Computed properties of YClAt2 (R3m)

YClAt2 was modelled from LaFAt2 (R3m; itself a constructed crystal) by replacing F by Cl, then replacing La by Y.

How was it computed?
VASP relaxed the cell in HSE06+D3, with PBE PAW potentials (Cl, Y_sv, At), a 500 eV cutoff, Gaussian smearing of 0.02 eV, 25% exact exchange screened at 0.2 1/Å, and energies, forces and stresses corrected to twice the k-points along each axis by r2SCAN's change. A copy was also relaxed with r2SCAN+D3(BJ) (VASP) and the machine-learned potential PET-MAD-S 1.6+D3(BJ).

Computing times, on virtual CPUs of a shared Intel Xeon server
Method | k-points | One run
HSE06+D3 (VASP) | 4×4×4 | 3.8 min on 8 CPUs
r2SCAN+D3(BJ) (VASP) | 7×7×7 | 3 min on 1 CPU
r2SCAN+rVV10 (VASP) | 7×7×7 | 3.4 min on 2 CPUs
TASK (VASP) | 7×7×7 | 13 min on 1 CPU
M11 (VASP) | 4×4×4 | 8.9 min on 6 CPUs
PET-MAD-S 1.6+D3(BJ) | n/a | under 1 s on 1 CPU
One run is the wall time to compute the 4-atom cell from scratch, at fixed geometry with those k-points, plus any analysis of its bands, orbitals and charges, which differs between methods. Semilocal runs correct the energies, forces and stresses of HSE06+D3 (VASP) for a coarse k-mesh, and a single run's time leaves them out.

Spin-orbit coupling splits the 6p bands of At by 2 eV or more, so the gaps, masses and densities of states of a method without it are rough. HSE06+D3 (VASP): In tests on layered crystals, this functional mostly had a layer's own lattice within 1%, but put the layers 2 to 3% too far apart. The HSE06+D3 k-mesh is coarse, which can put its gap about 0.05 eV off.

What does the calculation predict?
Property | HSE06+D3 | r2SCAN+D3(BJ) | PET-MAD-S 1.6+D3(BJ)
Band gap (eV) | 2.70 | 2.14 | n/a
Formation energy (eV/atom) | n/a | −1.831 | −1.741
Volume per atom (Å³) | 36.69 | 36.27 | 36.56
Harmonic-mean electron mass (m_e) | 0.603 | 0.673 | n/a

In HSE06+D3 the gap is indirect; the valence edge is mainly At p; the conduction edge is mainly Y d. M11 typically makes a semiconductor's gap 4.2 eV too wide. The hybrid M11 in the program VASP disagrees on the band gap, giving 7.40 eV. TASK in the program VASP disagrees on the harmonic-mean electron mass, giving 0.952 m_e.

What is known of its stability?
At 0 K, PET-MAD-S 1.6+D3(BJ) finds it unstable against strain.

Where are the atoms?
The crystal is trigonal (R3m). Its primitive cell in extended XYZ format, in Å:
4
Lattice="-4.6424 0 0 -2.3212 4.0205 0 2.3212 -1.3402 -7.8621" pbc="T T T"
Cl 0 0 -7.859
Y -4.642 2.68 -7.86
At -4.642 2.68 -2.162
At -2.321 1.34 -5.692